Relaxed structures from a DFT study of Ga on P's site at the perfect screw dislocation in InP (F-43m)

They can include metastable forms and reference structures, such as a clean host or a free molecule. Learned potentials proposed many of the starting structures, and made any amorphous part.

The defect in the dipole's cell (GaIn288P287, charge +2), relaxed in r2SCAN:
576
Lattice="22.1075 -20.4519 2.0873 21.4886 20.4519 -2.0897 0 0 16.707" pbc="T T T"
In 31.315 10.648 -1.016
P 14.389 9.74 -0.834
P 28.896 9.837 -0.793
In 14.387 7.175 -0.722
In 16.799 10.595 -0.653
P 26.495 6.42 -0.595
P 21.65 9.802 -0.571
In 24.058 10.676 -0.608
P 16.796 13.157 -0.632
In 26.462 14.109 -0.635
P 19.252 6.374 -0.546
In 21.657 7.245 -0.518
P 24.051 13.233 -0.54
In 19.207 14.021 -0.522
In 19.281 3.822 -0.381
P 19.18 16.577 -0.363
In 21.585 17.461 -0.331
In 35.223 0.422 -0.036
In 42.367 0.418 0.017
P 21.488 20.007 -0.031
In 6.023 0.495 0.108
P 26.738 -3.811 0.415
In 14.697 -3.075 0.412
P 5.916 3.033 0.417
In 29.137 -2.926 0.53
In 31.184 0.613 0.461
In 37.436 3.787 0.472
P 12.346 -4.047 0.739
P 35.029 2.892 0.697
In 8.326 3.841 0.68
In 12.282 -6.563 0.821
P 8.327 6.409 0.782
P 31.625 -7.224 0.856
In 32.544 7.251 0.941
P 10.747 9.767 1.01
P 32.549 9.806 1.039
In 10.744 7.199 1.128
P 9.835 -7.248 1.188
In 34.024 -6.39 1.217
In 13.172 10.568 1.23
P 33.999 -3.798 1.303
P 30.109 6.518 1.274
In 27.691 10.701 1.327
P 13.233 2.888 1.377
In 30.107 3.996 1.377
P 15.615 6.338 1.401
P 18.017 9.762 1.45
P 27.696 13.263 1.416
P 11.153 -0.614 1.523
In 18.024 7.201 1.523
In 25.281 7.28 1.497
P 25.28 9.837 1.467
In 20.427 10.628 1.516
In 15.586 13.989 1.453
P 4.943 -3.785 1.645
In 36.435 -3.044 1.624
In 7.342 -2.878 1.565
In 15.629 3.778 1.577
P 22.877 6.403 1.576
P 20.417 13.187 1.564
In 22.825 14.06 1.565
P 20.497 2.965 1.739
P 27.74 3.015 1.658
In 22.894 3.848 1.736
P 22.789 16.614 1.74
P 36.328 -0.502 2.048
In 13.464 0.38 2.005
In 27.679 0.455 2.014
P 18.204 -0.466 2.111
P 25.318 -0.423 2.082
In 20.595 0.421 2.06
In 38.746 0.399 2.115
In 2.382 0.454 2.08
P 7.236 -0.358 2.174
P 20.803 -17.489 2.405
In 23.209 -16.602 2.412
P 23.089 -3.842 2.391
In 18.279 -3.014 2.385
In 25.483 -2.958 2.448
P 15.882 -3.892 2.526
P 38.666 2.933 2.515
In 4.718 3.871 2.522
P 23.178 -14.048 2.565
In 18.34 -13.247 2.61
In 25.587 -13.181 2.644
In 20.735 -9.822 2.615
P 20.721 -7.267 2.559
In 23.125 -6.395 2.567
P 15.925 -14.114 2.721
P 18.326 -10.693 2.67
P 25.584 -10.62 2.671
P 27.996 -7.187 2.72
In 15.892 -6.445 2.666
P 30.448 -3.758 2.702
In 11.038 -3.018 2.699
In 27.991 -9.75 2.813
P 9.552 3.119 2.84
In 13.485 -9.848 2.891
P 13.488 -7.297 2.925
In 30.412 -6.34 2.9
In 33.779 3.819 2.894
P 33.784 6.375 2.973
In 9.485 0.584 3.091
In 31.327 10.683 3.166
P 35.291 -7.325 3.266
In 8.626 -6.328 3.321
In 31.215 0.668 3.307
P 11.984 6.337 3.265
In 11.989 3.765 3.392
In 28.891 7.319 3.404
P 14.39 9.74 3.357
P 28.904 9.87 3.403
P 8.663 -3.756 3.518
In 32.822 -3.015 3.471
P 31.343 3.196 3.459
In 14.396 7.177 3.464
In 16.801 10.593 3.528
In 26.459 14.095 3.535
P 19.243 6.357 3.631
P 26.493 6.443 3.586
P 21.645 9.792 3.604
In 24.055 10.665 3.568
P 16.798 13.156 3.551
P 24.049 13.222 3.634
P 37.689 -3.905 3.679
P 16.855 2.922 3.718
In 26.507 3.892 3.722
In 21.65 7.234 3.656
In 19.208 14.024 3.659
In 3.705 -2.952 3.778
In 40.09 -3.023 3.828
P 24.115 3.006 3.843
In 19.264 3.799 3.801
P 19.176 16.581 3.823
In 21.579 17.468 3.856
P 40.026 -0.475 4.128
P 28.991 -0.35 4.115
In 16.903 0.385 4.14
P 3.53 -0.418 4.161
P 21.797 -0.445 4.168
In 35.274 0.405 4.241
In 42.414 0.422 4.171
In 5.905 0.452 4.247
In 24.163 0.463 4.154
P 21.473 20.013 4.17
P 14.464 -0.485 4.252
P 24.422 -17.454 4.482
In 19.588 -16.64 4.522
P 19.49 -3.873 4.483
In 21.883 -2.99 4.459
In 19.515 -6.425 4.645
P 26.726 -3.791 4.581
In 14.635 -3.03 4.589
In 29.114 -2.88 4.647
P 5.94 3.014 4.595
P 19.556 -14.086 4.681
P 26.798 -14.026 4.738
In 21.965 -13.21 4.661
P 21.952 -10.653 4.706
In 24.361 -9.784 4.745
P 17.113 -7.297 4.74
P 24.351 -7.224 4.674
P 32.961 -0.609 4.682
In 37.448 3.796 4.654
In 14.717 -13.261 4.848
In 17.121 -9.849 4.774
In 26.756 -6.352 4.77
In 29.207 -13.181 4.923
P 14.715 -10.714 4.935
P 29.204 -10.624 4.915
P 12.195 -3.772 4.89
P 35.048 2.903 4.869
In 8.324 3.955 4.901
P 31.63 -7.263 5.021
In 12.23 -6.363 4.992
P 8.312 6.488 4.972
In 31.625 -9.828 5.143
In 32.54 7.241 5.107
P 10.75 9.775 5.186
P 32.546 9.798 5.211
In 10.752 7.21 5.301
P 9.832 -7.206 5.372
In 34.076 -6.581 5.354
P 34.155 -4.056 5.404
In 13.178 10.552 5.436
P 30.117 6.469 5.47
In 27.677 10.708 5.514
P 13.214 2.826 5.59
In 30.091 3.922 5.585
P 15.607 6.314 5.587
P 18.018 9.751 5.627
P 25.272 9.832 5.649
P 27.676 13.26 5.602
In 15.595 13.976 5.642
In 7.365 -2.923 5.716
In 18.018 7.188 5.7
In 25.274 7.276 5.683
In 20.428 10.625 5.692
P 20.425 13.185 5.74
In 22.834 14.064 5.74
P 4.951 -3.803 5.814
In 36.5 -3.079 5.784
P 27.706 3.053 5.836
In 15.614 3.747 5.769
P 22.871 6.405 5.756
P 20.501 2.966 5.917
In 22.898 3.852 5.916
P 22.807 16.62 5.911
In 9.46 0.547 6.042
In 27.755 0.517 6.146
P 18.203 -0.476 6.216
P 36.578 -0.54 6.183
In 20.587 0.42 6.217
P 7.118 -0.417 6.301
P 25.385 -0.401 6.262
In 38.911 0.408 6.266
In 2.38 0.453 6.3
In 13.357 0.343 6.438
In 18.267 -3.02 6.547
P 20.811 -17.488 6.579
In 23.212 -16.605 6.585
P 23.099 -3.832 6.577
In 25.491 -2.942 6.623
P 23.182 -14.052 6.74
P 20.726 -7.26 6.743
In 23.13 -6.388 6.746
P 15.872 -3.904 6.661
P 38.695 2.929 6.683
In 4.715 3.87 6.674
In 18.344 -13.239 6.788
In 25.589 -13.183 6.822
P 25.576 -10.626 6.846
In 20.739 -9.816 6.796
In 15.89 -6.457 6.827
P 30.387 -3.826 6.814
P 15.933 -14.105 6.909
P 18.331 -10.685 6.855
P 27.976 -7.22 6.884
P 32.98 -0.648 6.928
In 13.481 -9.851 7.027
In 27.987 -9.782 6.981
P 13.477 -7.298 7.022
In 30.388 -6.392 7.05
P 9.542 2.983 6.969
In 33.759 3.803 7.036
In 11.042 -3.126 7.132
P 33.769 6.361 7.145
In 32.81 -3.175 7.338
In 31.317 10.657 7.343
P 11.968 6.337 7.44
P 35.301 -7.344 7.482
In 8.604 -6.346 7.515
In 11.94 3.769 7.545
P 14.393 9.724 7.55
P 11.152 -0.611 7.614
P 31.35 3.035 7.62
In 14.39 7.162 7.646
In 28.885 7.312 7.57
P 28.894 9.858 7.579
P 8.613 -3.79 7.733
In 16.805 10.58 7.707
In 24.058 10.677 7.748
P 16.807 13.142 7.734
In 26.462 14.11 7.722
P 19.251 6.375 7.81
P 26.49 6.434 7.772
In 21.656 7.247 7.837
P 21.649 9.803 7.784
P 24.052 13.234 7.816
In 19.215 14.014 7.837
P 37.683 -3.915 7.887
In 3.724 -2.939 7.948
P 16.886 2.934 7.902
In 26.506 3.882 7.936
In 40.084 -3.034 8.019
P 24.113 3.002 8.029
In 19.281 3.823 7.976
P 19.189 16.571 7.999
In 21.592 17.459 8.028
In 35.157 0.374 8.114
P 3.622 -0.401 8.345
P 21.792 -0.432 8.35
P 28.893 -0.42 8.294
In 17.102 0.407 8.314
In 24.186 0.459 8.331
In 31.209 0.568 8.294
P 21.492 20.004 8.337
P 14.772 -0.532 8.404
P 40.003 -0.489 8.361
In 42.391 0.419 8.381
In 6.024 0.496 8.464
In 21.877 -2.98 8.638
P 24.418 -17.451 8.663
In 19.605 -16.628 8.697
P 19.478 -3.862 8.658
In 21.971 -13.209 8.835
In 19.506 -6.418 8.823
P 26.72 -3.814 8.755
In 14.699 -3.072 8.769
In 29.114 -2.941 8.793
P 5.917 3.035 8.772
In 37.421 3.758 8.799
P 19.564 -14.08 8.857
P 26.801 -14.024 8.917
P 21.955 -10.655 8.882
In 24.362 -9.789 8.923
P 17.098 -7.287 8.92
P 24.347 -7.232 8.852
In 26.751 -6.372 8.937
In 14.7 -13.247 9.02
In 17.107 -9.844 8.952
P 35.014 2.832 8.993
In 8.328 3.843 9.034
In 29.204 -13.162 9.134
P 14.689 -10.688 9.11
P 29.205 -10.605 9.104
P 12.348 -4.043 9.095
P 8.328 6.412 9.137
P 31.623 -7.245 9.193
In 12.284 -6.559 9.177
In 31.633 -9.82 9.322
In 32.55 7.243 9.282
P 10.746 9.775 9.366
P 32.55 9.798 9.392
P 9.837 -7.241 9.544
In 34.051 -6.488 9.506
P 34.068 -3.882 9.496
In 10.746 7.203 9.483
P 30.124 6.48 9.632
In 13.166 10.586 9.598
P 13.231 2.89 9.733
In 30.136 3.949 9.726
In 27.688 10.708 9.696
P 15.615 6.34 9.77
P 18.019 9.759 9.813
P 25.277 9.842 9.827
P 27.695 13.268 9.777
In 15.587 13.98 9.806
In 7.343 -2.876 9.921
P 11.151 -0.612 9.876
In 15.627 3.779 9.937
P 22.873 6.406 9.934
In 18.025 7.2 9.882
In 25.275 7.287 9.861
In 20.428 10.627 9.873
P 20.419 13.185 9.925
In 22.827 14.06 9.923
P 4.944 -3.784 10.001
In 36.472 -3.063 9.967
P 27.758 3.018 10.016
P 20.496 2.966 10.097
In 22.891 3.853 10.098
P 22.792 16.613 10.099
P 36.262 -0.503 10.289
In 13.46 0.382 10.36
In 20.595 0.423 10.428
In 38.738 0.384 10.429
In 2.386 0.454 10.441
In 27.784 0.47 10.408
P 18.206 -0.466 10.471
P 7.238 -0.355 10.529
P 25.405 -0.41 10.46
P 23.107 -3.834 10.748
In 18.281 -3.014 10.742
P 20.808 -17.489 10.762
In 23.213 -16.602 10.769
In 25.505 -2.953 10.81
P 23.177 -14.049 10.921
P 20.726 -7.265 10.914
In 23.13 -6.39 10.923
P 15.884 -3.893 10.882
P 38.645 2.917 10.857
In 4.721 3.875 10.878
In 18.333 -13.256 10.959
In 25.586 -13.187 11
P 18.325 -10.699 11.023
P 25.575 -10.626 11.026
In 20.734 -9.823 10.969
In 15.892 -6.446 11.022
P 30.337 -3.823 11.023
P 15.918 -14.136 11.067
P 27.964 -7.208 11.068
In 11.037 -3.017 11.054
In 13.485 -9.851 11.243
In 27.983 -9.771 11.165
In 30.382 -6.424 11.241
In 31.427 0.478 11.224
P 9.554 3.124 11.194
In 33.765 3.796 11.167
P 13.488 -7.3 11.28
P 33.778 6.348 11.315
In 9.486 0.588 11.445
In 31.326 10.673 11.518
P 35.275 -7.292 11.634
In 32.758 -3.446 11.564
P 11.983 6.347 11.622
In 8.626 -6.327 11.678
In 11.989 3.772 11.747
P 14.381 9.767 11.725
P 31.381 3.009 11.762
In 14.391 7.197 11.824
In 28.903 7.29 11.757
P 28.908 9.846 11.757
P 8.663 -3.755 11.874
P 26.496 6.437 11.94
In 16.8 10.6 11.885
In 24.053 10.668 11.926
P 16.789 13.164 11.912
In 26.458 14.1 11.893
P 37.684 -3.905 12.039
P 19.242 6.357 11.987
In 21.647 7.236 12.013
P 21.645 9.793 11.961
P 24.05 13.224 11.991
In 19.203 14.026 12.016
In 3.706 -2.951 12.134
P 16.853 2.919 12.073
In 26.513 3.886 12.079
In 40.094 -3.026 12.183
P 24.121 3.001 12.196
In 19.26 3.8 12.156
P 19.168 16.584 12.184
In 21.574 17.468 12.211
P 39.983 -0.477 12.476
P 3.534 -0.418 12.52
P 21.826 -0.443 12.522
P 29.219 -0.364 12.483
In 16.895 0.383 12.493
In 42.389 0.418 12.524
In 24.201 0.459 12.517
In 35.469 0.537 12.477
P 21.46 20.013 12.519
P 14.458 -0.487 12.605
In 5.908 0.455 12.603
P 24.425 -17.453 12.839
P 19.499 -3.874 12.837
In 21.894 -2.989 12.817
In 19.579 -16.648 12.871
P 26.752 -3.787 12.941
In 14.632 -3.032 12.943
P 19.547 -14.094 13.034
In 21.96 -13.213 13.015
P 24.355 -7.221 13.03
In 19.517 -6.427 13
P 5.944 3.017 12.951
In 37.452 3.789 13.004
P 26.803 -14.021 13.093
P 21.95 -10.655 13.06
In 17.118 -9.856 13.125
In 24.36 -9.783 13.102
P 17.114 -7.303 13.094
In 26.762 -6.351 13.135
In 29.146 -2.89 13.055
In 14.71 -13.277 13.186
P 12.192 -3.777 13.244
P 34.986 2.924 13.216
In 29.212 -13.173 13.279
P 14.711 -10.728 13.286
P 29.21 -10.612 13.271
In 12.228 -6.368 13.345
In 8.327 3.963 13.256
P 8.317 6.498 13.328
P 31.625 -7.236 13.381
In 31.632 -9.812 13.501
In 32.533 7.217 13.453
P 10.748 9.798 13.545
Ga 32.815 -0.07 13.596
P 32.543 9.777 13.56
P 9.831 -7.214 13.725
In 34.053 -6.47 13.697
P 34.055 -3.86 13.722
In 10.755 7.228 13.656
P 30.133 6.381 13.798
In 13.158 10.631 13.781
P 13.213 2.827 13.943
In 30.13 3.812 13.919
P 15.608 6.316 13.936
In 27.679 10.702 13.86
In 25.274 7.272 14.034
P 18.017 9.755 13.981
P 25.273 9.829 14.001
In 20.427 10.627 14.046
P 27.677 13.255 13.953
In 15.574 14.007 13.991
In 36.49 -3.041 14.114
In 7.366 -2.922 14.071
In 15.612 3.749 14.121
P 22.87 6.403 14.107
In 18.017 7.192 14.055
P 20.422 13.188 14.093
In 22.832 14.066 14.094
P 4.952 -3.8 14.17
P 27.721 3.022 14.177
P 20.5 2.964 14.266
In 22.897 3.851 14.264
P 22.806 16.622 14.264
In 9.462 0.55 14.396
P 36.46 -0.502 14.549
In 27.868 0.495 14.508
P 18.201 -0.48 14.561
P 25.461 -0.402 14.602
In 20.582 0.417 14.556
In 38.86 0.397 14.616
P 7.121 -0.416 14.655
In 2.371 0.453 14.651
In 13.354 0.343 14.791
P 20.799 -17.492 14.932
In 23.205 -16.608 14.938
P 23.116 -3.83 14.932
In 18.265 -3.024 14.897
P 15.871 -3.91 15.012
In 25.514 -2.941 14.99
P 38.671 2.921 15.042
In 4.714 3.872 15.027
P 23.179 -14.053 15.093
In 18.336 -13.25 15.142
P 20.729 -7.262 15.098
In 23.135 -6.387 15.104
In 25.588 -13.182 15.176
P 18.324 -10.694 15.209
P 25.579 -10.624 15.2
In 20.736 -9.82 15.151
P 27.982 -7.211 15.247
In 15.886 -6.463 15.179
P 30.395 -3.804 15.223
P 15.913 -14.115 15.26
In 27.991 -9.775 15.339
P 9.543 2.986 15.322
In 13.476 -9.863 15.378
P 13.474 -7.308 15.374
In 30.392 -6.374 15.428
In 11.041 -3.127 15.485
In 33.692 3.809 15.489
P 33.76 6.362 15.504
P 35.251 -7.239 15.847
In 32.792 -3.116 15.818
P 32.988 -0.558 15.834
P 11.969 6.341 15.79
In 8.604 -6.35 15.867
In 11.942 3.772 15.896
In 28.894 7.286 15.889
P 11.151 -0.612 15.968
P 31.317 2.969 16.019
P 8.612 -3.793 16.086
P 37.643 -3.883 16.231
In 3.722 -2.938 16.301
P 16.887 2.931 16.25
In 26.512 3.867 16.279
In 40.06 -3.023 16.372
P 24.112 2.997 16.369
In 24.179 0.451 16.641
P 39.969 -0.48 16.714
P 3.62 -0.4 16.693
P 21.784 -0.436 16.68
P 28.918 -0.421 16.685
In 17.102 0.404 16.661
P 14.772 -0.534 16.754
P 24.415 -17.451 17.014
P 19.475 -3.865 17.008
In 21.873 -2.982 16.984
In 19.592 -16.636 17.05
P 19.557 -14.086 17.21
In 21.967 -13.213 17.188
P 21.955 -10.658 17.236
P 24.353 -7.232 17.208
In 19.503 -6.42 17.175
P 26.802 -14.022 17.27
In 17.103 -9.847 17.306
In 24.363 -9.789 17.279
P 17.095 -7.29 17.272
In 26.758 -6.366 17.308
In 14.694 -13.252 17.383
In 29.205 -13.155 17.489
P 14.685 -10.693 17.463
P 29.208 -10.598 17.461
In 31.633 -9.799 17.686
